Relaxed structures from a DFT study of these cases:
- interstitial H in NiSi (Pnma)
- a neutral Ni vacancy in NiSi (Pnma)
- H trapped at a vacancy of Ni in NiSi (Pnma)
- a neutral Si vacancy in NiSi (Pnma)
- H trapped at a vacancy of Si in NiSi (Pnma)
- H migration by the interstitial mechanism in NiSi (Pnma)

They can include metastable forms, forms that only their symmetry keeps from distorting, and reference structures, such as a clean host or a free molecule. Many lattices were held, and may come from another functional. Learned potentials proposed many of the starting structures, and made any amorphous part.

A supercell (1 H, 48 Ni and 48 Si atoms), relaxed in r2SCAN:
97
Lattice="0 0 -11.1441 0 -10.0322 -5.572 -10.2128 0 -5.572" pbc="T T T"
Ni -10.17 -9.196 -21.235
Si -9.297 -9.199 -19.036
Si -9.299 -5.859 -19.033
Ni -7.697 -7.527 -18.448
Ni -5.149 -7.524 -17.771
Si -6.746 -9.192 -17.178
Si -6.745 -5.851 -17.182
Si -8.572 -7.52 -16.25
Si -3.471 -7.522 -16.254
Si -8.578 -4.183 -16.249
Si -8.577 -0.838 -16.25
Ni -10.177 -9.186 -15.662
Ni -5.066 -9.2 -15.663
Ni -10.17 -5.856 -15.662
Ni -5.065 -5.848 -15.661
Ni -10.176 -2.509 -15.666
Ni -7.622 -9.184 -14.979
Ni -2.512 -9.178 -14.979
Ni -2.514 -5.852 -14.986
Ni -7.62 -5.848 -14.981
Ni -7.627 -2.508 -14.985
Si -6.02 -7.52 -14.397
Si -0.911 -7.524 -14.391
Si -6.025 -4.17 -14.404
Si -6.025 -0.843 -14.405
Si -9.3 -9.195 -13.461
Si -4.193 -9.196 -13.463
Si -9.297 -5.855 -13.464
Si -4.189 -5.863 -13.468
Si -9.308 -2.51 -13.47
Si -4.153 -2.511 -13.549
Ni -7.697 -7.526 -12.876
Ni -2.592 -7.526 -12.878
Ni -7.695 -4.179 -12.872
Ni -2.592 -4.184 -12.879
Ni -7.696 -0.838 -12.872
Ni -2.591 -0.836 -12.879
Ni -5.149 -7.524 -12.197
Ni -0.039 -7.525 -12.196
Ni -5.135 -4.183 -12.203
Ni -0.045 -4.182 -12.196
Ni -5.137 -0.83 -12.204
H -5.011 -2.517 -11.757
Si -6.746 -9.197 -11.609
Si -1.64 -9.193 -11.612
Si -6.746 -5.853 -11.607
Si -1.635 -5.859 -11.611
Si -6.888 -2.506 -11.563
Si -1.647 -2.508 -11.609
Si -8.572 -7.531 -10.679
Si -3.471 -7.53 -10.68
Si -8.596 -4.206 -10.659
Si -3.443 -4.211 -10.664
Si -8.598 -0.812 -10.659
Si -3.444 -0.808 -10.668
Ni -5.066 -9.205 -10.09
Ni -10.177 -5.864 -10.089
Ni -5.065 -5.849 -10.092
Ni -10.173 -2.511 -10.092
Ni -5.09 -2.508 -10.082
Ni -7.62 -9.198 -9.409
Ni -2.513 -9.195 -9.413
Ni -7.622 -5.861 -9.408
Ni -2.51 -5.869 -9.406
Ni -7.632 -2.507 -9.396
Ni -2.524 -2.506 -9.415
Si -6.02 -7.524 -8.827
Si -0.911 -7.522 -8.819
Si -6.029 -4.189 -8.815
Si -0.917 -4.181 -8.83
Si -6.028 -0.825 -8.817
Si -0.917 -0.831 -8.83
Si -4.188 -9.191 -7.898
Si -4.193 -5.857 -7.892
Si -9.309 -2.511 -7.885
Si -4.189 -2.511 -7.883
Ni -2.593 -7.526 -7.306
Ni -7.705 -4.185 -7.303
Ni -2.592 -4.188 -7.314
Ni -7.705 -0.836 -7.304
Ni -2.592 -0.831 -7.313
Ni -0.039 -7.522 -6.624
Ni -5.149 -4.181 -6.627
Ni -0.042 -4.184 -6.629
Ni -5.149 -0.835 -6.627
Ni -0.043 -0.831 -6.629
Si -1.632 -2.507 -6.059
Si -1.635 -9.188 -6.039
Si -1.64 -5.854 -6.041
Si -6.755 -2.508 -6.044
Si -3.462 -4.186 -5.119
Si -3.462 -0.835 -5.117
Ni -5.065 -2.511 -4.542
Ni -2.485 -2.508 -3.87
Si -0.91 -4.184 -3.253
Si -0.91 -0.829 -3.255
Ni -0.045 -0.834 -1.053

A supercell (1 H, 48 Ni and 48 Si atoms), relaxed in r2SCAN:
97
Lattice="0 0 -11.1441 0 -10.0322 -5.572 -10.2128 0 -5.572" pbc="T T T"
Ni -10.168 -9.192 -21.237
Si -9.298 -9.191 -19.039
Si -9.295 -5.856 -19.036
Ni -7.701 -7.522 -18.444
Ni -5.158 -7.473 -17.746
Si -6.747 -9.191 -17.181
Si -6.758 -5.836 -17.174
Si -8.578 -4.184 -16.251
Si -8.574 -0.837 -16.25
Si -8.576 -7.527 -16.247
Si -3.464 -7.513 -16.238
Ni -10.172 -9.202 -15.663
Ni -5.066 -9.19 -15.668
Ni -10.174 -5.857 -15.665
Ni -5.068 -5.843 -15.659
Ni -10.168 -2.513 -15.663
Ni -7.617 -9.193 -14.983
Ni -2.513 -9.194 -14.988
Ni -7.621 -5.849 -14.982
Ni -2.51 -5.842 -14.981
Ni -7.627 -2.512 -14.984
Si -6.021 -7.518 -14.399
Si -0.913 -7.519 -14.398
Si -6.021 -4.173 -14.395
Si -6.057 -0.848 -14.388
Si -9.3 -9.198 -13.468
Si -4.191 -9.196 -13.471
Si -9.297 -5.858 -13.468
Si -4.192 -5.851 -13.464
Si -9.3 -2.514 -13.462
Si -4.186 -2.513 -13.474
Ni -7.699 -7.521 -12.881
Ni -2.592 -7.521 -12.886
Ni -7.699 -4.185 -12.876
Ni -2.59 -4.181 -12.879
Ni -7.71 -0.837 -12.867
Ni -2.583 -0.85 -12.862
Ni -5.147 -7.526 -12.199
Ni -0.041 -7.524 -12.197
Ni -5.147 -4.174 -12.201
Ni -0.04 -4.183 -12.199
Ni -5.152 -0.854 -12.194
Si -6.755 -9.193 -11.623
Si -1.639 -9.193 -11.621
Si -6.741 -5.851 -11.611
Si -1.637 -5.849 -11.614
Si -6.754 -2.513 -11.607
Si -1.633 -2.514 -11.607
Si -8.573 -7.524 -10.682
Si -3.46 -7.505 -10.696
Si -8.57 -4.186 -10.676
Si -3.468 -4.18 -10.683
Si -8.574 -0.836 -10.672
Si -3.469 -0.842 -10.669
Ni -5.097 -9.191 -10.09
Ni -10.166 -5.854 -10.091
Ni -5.065 -5.855 -10.09
Ni -10.164 -2.511 -10.09
Ni -5.067 -2.511 -10.097
H -3.908 -9.97 -9.352
Ni -7.621 -9.192 -9.411
Ni -2.517 -9.198 -9.411
Ni -7.618 -5.856 -9.412
Ni -2.511 -5.843 -9.415
Ni -7.621 -2.508 -9.411
Ni -2.509 -2.512 -9.413
Si -6.018 -7.519 -8.808
Si -0.913 -7.521 -8.828
Si -6.024 -4.179 -8.828
Si -0.91 -4.181 -8.826
Si -6.022 -0.832 -8.833
Si -0.9 -0.833 -8.838
Si -4.189 -5.84 -7.9
Si -9.297 -2.511 -7.889
Si -4.196 -2.514 -7.907
Si -4.175 -9.162 -7.729
Ni -2.586 -7.513 -7.304
Ni -7.7 -4.178 -7.306
Ni -2.589 -4.181 -7.309
Ni -7.7 -0.839 -7.308
Ni -2.578 -0.843 -7.336
Ni -0.041 -7.524 -6.628
Ni -5.149 -4.175 -6.629
Ni -0.032 -4.191 -6.628
Ni -5.153 -0.834 -6.637
Ni -0.034 -0.829 -6.63
Si -1.601 -2.523 -6.061
Si -1.636 -9.192 -6.036
Si -1.635 -5.847 -6.032
Si -6.749 -2.505 -6.039
Si -3.421 -0.934 -5.213
Si -3.467 -4.185 -5.114
Ni -5.067 -2.504 -4.523
Ni -2.505 -2.52 -3.847
Si -0.907 -4.179 -3.251
Si -0.908 -0.844 -3.247
Ni -0.041 -0.834 -1.052

A supercell (1 H, 48 Ni and 48 Si atoms), relaxed in r2SCAN:
97
Lattice="0 0 -11.1441 0 -10.0322 -5.572 -10.2128 0 -5.572" pbc="T T T"
Ni -10.17 -9.2 -21.237
Si -9.292 -9.192 -19.041
Si -9.297 -5.854 -19.038
Ni -7.699 -7.524 -18.448
Ni -5.149 -7.521 -17.769
Si -6.748 -9.19 -17.18
Si -6.752 -5.851 -17.181
Si -3.467 -7.535 -16.254
Si -8.577 -4.181 -16.253
Si -8.577 -0.838 -16.253
Si -8.572 -7.523 -16.248
Ni -10.165 -9.194 -15.661
Ni -5.066 -9.196 -15.664
Ni -10.171 -5.851 -15.665
Ni -5.075 -5.861 -15.658
Ni -10.175 -2.51 -15.661
Ni -7.62 -9.192 -14.983
Ni -2.512 -9.198 -14.984
Ni -2.505 -5.875 -14.972
Ni -7.62 -5.849 -14.984
Ni -7.629 -2.507 -14.987
Si -6.024 -7.526 -14.392
Si -0.908 -7.528 -14.396
Si -6.024 -4.187 -14.383
Si -6.024 -0.827 -14.385
Si -9.298 -9.199 -13.465
Si -4.193 -9.195 -13.472
Si -9.293 -5.861 -13.468
Si -4.19 -5.859 -13.459
Si -9.296 -2.51 -13.462
Si -4.197 -2.511 -13.429
Ni -7.7 -7.527 -12.876
Ni -2.589 -7.525 -12.877
Ni -7.7 -4.183 -12.873
Ni -2.594 -4.179 -12.881
Ni -7.699 -0.837 -12.873
Ni -2.594 -0.841 -12.881
Ni -5.149 -7.526 -12.197
Ni -0.034 -7.517 -12.199
Ni -5.15 -4.19 -12.189
Ni -0.044 -4.18 -12.201
Ni -5.15 -0.825 -12.19
Si -6.752 -9.194 -11.61
Si -1.612 -9.179 -11.621
Si -6.748 -5.856 -11.608
Si -1.639 -5.848 -11.611
Si -6.744 -2.507 -11.61
Si -1.639 -2.507 -11.609
Si -8.572 -7.527 -10.676
Si -3.468 -7.516 -10.682
Si -8.569 -4.182 -10.675
Si -3.468 -4.181 -10.677
Si -8.569 -0.836 -10.675
Si -3.467 -0.838 -10.677
Ni -5.076 -9.189 -10.086
Ni -10.165 -5.855 -10.089
Ni -5.066 -5.853 -10.091
Ni -10.17 -2.508 -10.091
Ni -5.066 -2.508 -10.091
Ni -7.62 -9.197 -9.413
Ni -2.506 -9.173 -9.4
Ni -7.62 -5.852 -9.411
Ni -2.513 -5.848 -9.411
Ni -7.623 -2.507 -9.412
Ni -2.514 -2.507 -9.41
Si -6.024 -7.518 -8.82
Si -0.908 -7.516 -8.822
Si -6.023 -4.178 -8.828
Si -0.91 -4.179 -8.825
Si -6.024 -0.833 -8.829
Si -0.91 -0.833 -8.826
Si -4.191 -9.194 -7.887
Si -4.193 -5.857 -7.899
Si -9.299 -2.511 -7.892
Si -4.197 -2.51 -7.897
Ni -2.59 -7.527 -7.305
Ni -7.703 -4.187 -7.31
Ni -2.588 -4.183 -7.305
Ni -7.703 -0.831 -7.31
Ni -2.587 -0.836 -7.306
Ni -0.035 -7.53 -6.626
Ni -5.157 -4.185 -6.629
Ni -0.027 -4.192 -6.629
Ni -5.159 -0.828 -6.631
Ni -0.026 -0.82 -6.629
Si -6.767 -2.507 -6.056
Si -1.576 -2.507 -6.088
Si -1.638 -9.198 -6.04
Si -1.613 -5.867 -6.049
Si -3.456 -0.699 -5.154
Si -3.455 -4.311 -5.149
H -3.609 -2.488 -4.963
Ni -5.118 -2.513 -4.51
Ni -2.5 -2.508 -3.842
Si -0.914 -4.182 -3.256
Si -0.913 -0.829 -3.254
Ni -0.044 -0.837 -1.056

A supercell (1 H, 47 Ni and 48 Si atoms), relaxed in r2SCAN:
96
Lattice="0 0 -11.1441 0 -10.0322 -5.572 -10.2128 0 -5.572" pbc="T T T"
Ni -10.195 -9.176 -21.23
Si -9.298 -9.202 -19.024
Si -9.303 -5.835 -19.027
Ni -7.709 -7.527 -18.444
Ni -5.152 -7.518 -17.773
Si -6.74 -9.197 -17.188
Si -6.75 -5.853 -17.184
H -10.168 -0.201 -16.795
Si -3.466 -7.52 -16.257
Si -8.556 -4.18 -16.262
Si -8.591 -7.533 -16.233
Ni -10.175 -9.215 -15.666
Ni -5.054 -9.196 -15.67
Ni -5.07 -5.851 -15.662
Ni -10.165 -5.819 -15.67
Ni -10.168 -2.585 -15.63
Ni -7.615 -9.199 -14.987
Ni -2.498 -9.199 -14.995
Ni -7.619 -5.858 -14.985
Ni -2.514 -5.852 -14.983
Ni -7.638 -2.481 -15
Si -6.017 -7.528 -14.395
Si -0.912 -7.505 -14.379
Si -6.041 -4.171 -14.395
Si -6.027 -0.832 -14.4
Si -9.299 -9.27 -13.473
Si -4.175 -9.192 -13.468
Si -9.296 -5.867 -13.453
Si -4.195 -5.856 -13.468
Si -9.305 -2.519 -13.453
Si -4.202 -2.519 -13.465
Ni -7.699 -7.526 -12.879
Ni -2.586 -7.519 -12.866
Ni -7.707 -4.176 -12.86
Ni -2.592 -4.192 -12.89
Ni -7.699 -0.847 -12.88
Ni -2.611 -0.836 -12.862
Ni -5.146 -7.524 -12.198
Ni -0.039 -7.52 -12.198
Ni -5.152 -4.188 -12.196
Ni -0.027 -4.11 -12.22
Ni -5.143 -0.834 -12.204
Si -6.753 -9.194 -11.608
Si -1.64 -9.2 -11.602
Si -6.753 -5.851 -11.606
Si -1.621 -5.834 -11.613
Si -6.74 -2.507 -11.6
Si -1.608 -2.498 -11.646
Si -8.572 -7.526 -10.683
Si -3.466 -7.528 -10.675
Si -3.453 -4.176 -10.694
Si -8.566 -0.836 -10.692
Si -3.45 -0.837 -10.69
Si -8.586 -4.161 -10.645
Ni -5.07 -9.195 -10.094
Ni -10.166 -5.864 -10.09
Ni -5.068 -5.852 -10.091
Ni -10.173 -2.478 -10.071
Ni -5.049 -2.508 -10.096
Ni -7.647 -9.231 -9.428
Ni -2.513 -9.2 -9.404
Ni -7.622 -5.848 -9.41
Ni -2.518 -5.848 -9.414
Ni -7.625 -2.489 -9.397
Ni -2.494 -2.501 -9.425
Si -0.909 -7.51 -8.851
Si -6.041 -7.53 -8.829
Si -6.021 -4.169 -8.828
Si -0.919 -4.205 -8.785
Si -0.909 -0.857 -8.811
Si -6 -0.832 -8.832
Si -4.204 -9.188 -7.901
Si -4.2 -5.847 -7.9
Si -4.177 -2.515 -7.897
Si -9.301 -2.394 -7.842
Ni -2.597 -7.496 -7.32
Ni -7.697 -4.186 -7.314
Ni -2.591 -4.186 -7.284
Ni -7.678 -0.828 -7.303
Ni -2.595 -0.845 -7.302
Ni -0.039 -7.573 -6.651
Ni -5.141 -4.18 -6.626
Ni -0.037 -4.185 -6.605
Ni -5.143 -0.831 -6.631
Ni -0.046 -0.837 -6.623
Si -1.66 -9.183 -6.079
Si -6.733 -2.514 -6.058
Si -1.62 -5.86 -6.035
Si -1.635 -2.504 -6.015
Si -8.63 -0.864 -5.191
Si -3.469 -4.174 -5.091
Si -3.468 -0.837 -5.101
Ni -5.076 -2.506 -4.519
Ni -2.511 -2.495 -3.824
Si -0.907 -4.174 -3.267
Si -0.886 -0.823 -3.132

A supercell (1 H, 47 Ni and 48 Si atoms), relaxed in r2SCAN:
96
Lattice="0 0 -11.1441 0 -10.0322 -5.572 -10.2128 0 -5.572" pbc="T T T"
Ni -10.19 -9.245 -21.234
Si -9.299 -9.212 -19.029
Si -9.311 -5.831 -19.018
Ni -7.714 -7.524 -18.438
Ni -5.157 -7.51 -17.767
Si -6.743 -9.191 -17.178
Si -6.76 -5.852 -17.174
H -10.174 -0.835 -16.36
Si -3.458 -7.522 -16.268
Si -8.582 -4.166 -16.255
Si -8.595 -7.541 -16.223
Ni -5.055 -9.189 -15.667
Ni -5.069 -5.858 -15.664
Ni -10.166 -5.827 -15.664
Ni -10.189 -2.467 -15.661
Ni -10.176 -9.227 -15.641
Ni -7.623 -9.205 -14.972
Ni -2.503 -9.195 -14.994
Ni -7.631 -5.852 -14.981
Ni -2.507 -5.862 -14.988
Ni -7.633 -2.493 -14.995
Si -6.026 -7.525 -14.395
Si -0.903 -7.531 -14.392
Si -6.037 -4.183 -14.391
Si -6.02 -0.834 -14.401
Si -4.181 -9.184 -13.463
Si -4.192 -5.86 -13.476
Si -9.298 -2.496 -13.458
Si -4.209 -2.529 -13.461
Si -9.299 -9.318 -13.423
Si -9.311 -5.878 -13.443
Ni -7.702 -7.518 -12.88
Ni -2.578 -7.521 -12.866
Ni -7.714 -4.183 -12.864
Ni -2.594 -4.209 -12.893
Ni -7.691 -0.837 -12.877
Ni -2.631 -0.838 -12.866
Ni -5.137 -7.509 -12.195
Ni -0.038 -7.532 -12.198
Ni -5.158 -4.196 -12.194
Ni -0.033 -4.087 -12.215
Ni -5.148 -0.836 -12.203
Si -1.652 -2.507 -11.66
Si -6.721 -9.167 -11.626
Si -1.641 -9.198 -11.582
Si -6.76 -5.851 -11.601
Si -1.609 -5.838 -11.615
Si -6.743 -2.511 -11.605
Si -8.585 -7.543 -10.681
Si -3.459 -7.522 -10.669
Si -8.594 -4.165 -10.651
Si -3.459 -4.184 -10.695
Si -8.561 -0.837 -10.684
Si -3.458 -0.837 -10.687
Ni -5.066 -9.185 -10.086
Ni -10.166 -5.876 -10.092
Ni -5.069 -5.852 -10.091
Ni -10.174 -2.478 -10.07
Ni -5.054 -2.516 -10.095
Ni -7.633 -9.21 -9.421
Ni -2.514 -9.198 -9.393
Ni -7.631 -5.853 -9.409
Ni -2.508 -5.84 -9.415
Ni -7.622 -2.497 -9.399
Ni -2.502 -2.506 -9.421
Si -6.036 -7.52 -8.818
Si -0.907 -7.518 -8.844
Si -6.026 -4.177 -8.825
Si -0.903 -4.171 -8.818
Si -5.99 -0.834 -8.839
Si -0.955 -0.835 -8.745
Si -4.207 -9.182 -7.889
Si -4.193 -5.848 -7.904
Si -4.181 -2.525 -7.893
Si -9.298 -2.39 -7.851
Ni -2.594 -7.497 -7.321
Ni -7.702 -4.191 -7.31
Ni -2.579 -4.185 -7.294
Ni -7.654 -0.837 -7.303
Ni -2.622 -0.838 -7.274
Ni -0.034 -7.617 -6.642
Ni -5.138 -4.193 -6.623
Ni -0.037 -4.169 -6.626
Ni -5.139 -0.836 -6.627
Ni -0.049 -0.835 -6.6
Si -1.654 -9.195 -6.087
Si -6.721 -2.536 -6.055
Si -1.607 -5.863 -6.045
Si -1.641 -2.505 -6.01
Si -8.474 -0.838 -5.187
Si -3.461 -4.186 -5.097
Si -3.477 -0.838 -5.079
Ni -5.068 -2.519 -4.514
Ni -2.515 -2.509 -3.82
Si -0.905 -4.181 -3.271
Si -0.897 -0.835 -3.121

A supercell (1 H, 47 Ni and 48 Si atoms), relaxed in r2SCAN:
96
Lattice="0 0 -11.1441 0 -10.0322 -5.572 -10.2128 0 -5.572" pbc="T T T"
Ni -10.193 -9.18 -21.224
Si -9.3 -9.193 -19.029
Si -9.305 -5.83 -19.021
Ni -7.709 -7.518 -18.446
Ni -5.155 -7.514 -17.774
Si -6.736 -9.197 -17.206
Si -1.783 -9.196 -17.157
Si -6.755 -5.846 -17.182
Si -8.571 -4.178 -16.255
Si -8.672 -0.868 -16.321
Si -8.584 -7.536 -16.24
Si -3.483 -7.501 -16.244
Ni -10.173 -9.224 -15.683
Ni -5.059 -9.197 -15.67
Ni -10.167 -5.84 -15.661
Ni -5.074 -5.843 -15.662
Ni -10.175 -2.543 -15.646
Ni -7.592 -9.209 -15.012
Ni -2.514 -9.194 -14.978
Ni -7.624 -5.859 -14.983
Ni -2.514 -5.844 -14.982
Ni -7.636 -2.494 -14.992
Si -6.017 -7.525 -14.396
Si -0.917 -7.506 -14.37
Si -6.041 -4.174 -14.391
Si -6.033 -0.839 -14.415
Si -9.258 -9.299 -13.533
Si -4.188 -9.194 -13.457
Si -4.194 -5.852 -13.465
Si -9.304 -2.522 -13.457
Si -4.204 -2.521 -13.471
Si -9.302 -5.881 -13.448
Ni -7.699 -7.53 -12.881
Ni -2.591 -7.514 -12.864
Ni -7.711 -4.187 -12.862
Ni -2.588 -4.185 -12.889
Ni -7.702 -0.845 -12.893
Ni -2.619 -0.833 -12.861
Ni -5.147 -7.522 -12.196
Ni -0.04 -7.519 -12.193
Ni -5.152 -4.186 -12.194
Ni -0.03 -4.104 -12.219
Ni -5.147 -0.841 -12.21
H -10.178 -9.265 -11.718
Si -1.599 -2.474 -11.65
Si -6.757 -9.201 -11.607
Si -1.645 -9.201 -11.608
Si -6.747 -5.849 -11.606
Si -1.618 -5.832 -11.613
Si -6.747 -2.51 -11.609
Si -8.539 -7.51 -10.665
Si -3.467 -7.528 -10.672
Si -8.594 -4.163 -10.65
Si -3.45 -4.181 -10.697
Si -3.477 -0.865 -10.669
Si -8.567 -0.843 -10.712
Ni -5.073 -9.196 -10.098
Ni -10.165 -5.885 -10.095
Ni -5.064 -5.851 -10.09
Ni -10.176 -2.479 -10.078
Ni -5.06 -2.522 -10.098
Ni -7.645 -9.224 -9.428
Ni -2.517 -9.207 -9.406
Ni -2.514 -5.85 -9.411
Ni -7.62 -5.831 -9.403
Ni -7.629 -2.491 -9.402
Ni -2.499 -2.518 -9.42
Si -0.915 -7.532 -8.856
Si -6.041 -7.527 -8.831
Si -6.02 -4.17 -8.821
Si -0.909 -4.197 -8.802
Si -5.996 -0.842 -8.832
Si -0.911 -0.849 -8.847
Si -4.216 -9.192 -7.907
Si -4.196 -5.85 -7.898
Si -4.174 -2.522 -7.895
Si -9.306 -2.388 -7.842
Ni -2.589 -7.517 -7.313
Ni -7.701 -4.176 -7.309
Ni -2.584 -4.194 -7.291
Ni -7.678 -0.838 -7.299
Ni -2.591 -0.843 -7.314
Ni -0.021 -7.624 -6.651
Ni -5.144 -4.178 -6.623
Ni -0.038 -4.193 -6.613
Ni -5.145 -0.842 -6.629
Ni -0.048 -0.834 -6.643
Si -1.616 -5.872 -6.041
Si -6.749 -2.51 -6.035
Si -1.632 -2.504 -6.03
Si -3.464 -4.176 -5.102
Si -3.467 -0.841 -5.107
Ni -5.068 -2.516 -4.522
Ni -2.51 -2.5 -3.832
Si -0.903 -4.179 -3.272
Si -0.893 -0.83 -3.139

A supercell (1 H, 48 Ni and 47 Si atoms), relaxed in r2SCAN:
96
Lattice="0 0 -11.1441 0 -10.0322 -5.572 -10.2128 0 -5.572" pbc="T T T"
Ni -10.171 -9.179 -21.217
Si -9.301 -5.829 -19.058
Si -9.301 -9.179 -19.029
Ni -7.697 -7.515 -18.449
Ni -5.145 -7.52 -17.765
Si -6.751 -9.195 -17.177
Si -6.738 -5.834 -17.189
Si -8.576 -7.522 -16.261
Si -8.58 -4.192 -16.252
Si -3.459 -7.531 -16.248
Si -8.576 -0.838 -16.224
Ni -10.117 -9.157 -15.701
Ni -5.066 -9.2 -15.665
Ni -10.179 -5.889 -15.665
Ni -5.061 -5.85 -15.66
Ni -10.169 -2.53 -15.644
Ni -7.627 -9.194 -14.98
Ni -2.506 -9.205 -14.996
Ni -7.614 -5.858 -14.987
Ni -2.511 -5.841 -14.982
Ni -7.621 -2.522 -14.976
Si -6.024 -7.529 -14.392
Si -0.917 -7.506 -14.403
Si -6.014 -4.181 -14.393
Si -6.039 -0.833 -14.391
Si -9.376 -9.249 -13.5
Si -4.185 -9.203 -13.474
Si -9.3 -5.879 -13.483
Si -4.183 -5.858 -13.462
Si -9.3 -2.523 -13.453
Si -4.198 -2.508 -13.462
Ni -7.715 -7.554 -12.88
Ni -2.588 -7.538 -12.867
Ni -7.698 -4.192 -12.879
Ni -2.59 -4.16 -12.873
Ni -7.708 -0.835 -12.87
Ni -2.59 -0.841 -12.873
Ni -5.137 -7.531 -12.195
Ni -0.041 -7.485 -12.224
Ni -5.144 -4.188 -12.195
Ni -0.04 -4.191 -12.194
Ni -5.16 -0.837 -12.198
Si -6.755 -9.199 -11.608
Si -1.615 -9.209 -11.586
Si -6.743 -5.868 -11.617
Si -1.649 -5.849 -11.61
Si -6.754 -2.506 -11.607
Si -1.6 -2.484 -11.635
Si -3.462 -7.558 -10.656
Si -8.583 -7.516 -10.681
Si -8.576 -4.188 -10.692
Si -3.458 -4.179 -10.675
Si -8.604 -0.839 -10.652
Si -3.463 -0.839 -10.701
Ni -5.074 -9.207 -10.089
Ni -5.061 -5.856 -10.086
Ni -10.182 -5.818 -10.093
Ni -10.115 -2.55 -10.131
Ni -5.067 -2.511 -10.095
Ni -2.512 -9.255 -9.412
Ni -7.621 -9.18 -9.404
Ni -2.511 -5.865 -9.409
Ni -7.614 -5.847 -9.415
Ni -7.627 -2.513 -9.408
Ni -2.506 -2.499 -9.424
Si -0.925 -7.59 -8.833
Si -6.013 -7.522 -8.818
Si -6.025 -4.175 -8.818
Si -0.916 -4.2 -8.83
Si -6.037 -0.837 -8.827
Si -0.897 -0.837 -8.829
Si -4.196 -9.202 -7.888
Si -4.182 -5.85 -7.885
Si -9.378 -2.456 -7.928
Si -4.187 -2.504 -7.904
Ni -2.591 -7.544 -7.302
Ni -7.716 -4.153 -7.308
Ni -2.588 -4.163 -7.294
Ni -7.723 -0.835 -7.303
Ni -2.585 -0.84 -7.324
Ni -0.042 -4.217 -6.654
Ni -0.041 -7.514 -6.623
Ni -5.136 -4.17 -6.622
Ni -5.159 -0.836 -6.637
Ni -0.035 -0.832 -6.622
Si -1.604 -9.221 -6.066
Si -1.65 -5.852 -6.041
Si -6.755 -2.501 -6.036
Si -1.611 -2.493 -6.011
Si -3.471 -0.835 -5.154
Si -3.463 -4.15 -5.083
Ni -5.075 -2.495 -4.515
Ni -2.513 -2.449 -3.841
Si -0.924 -4.114 -3.261
H -1.973 -0.836 -3.251
Ni -0.008 -0.836 -0.996
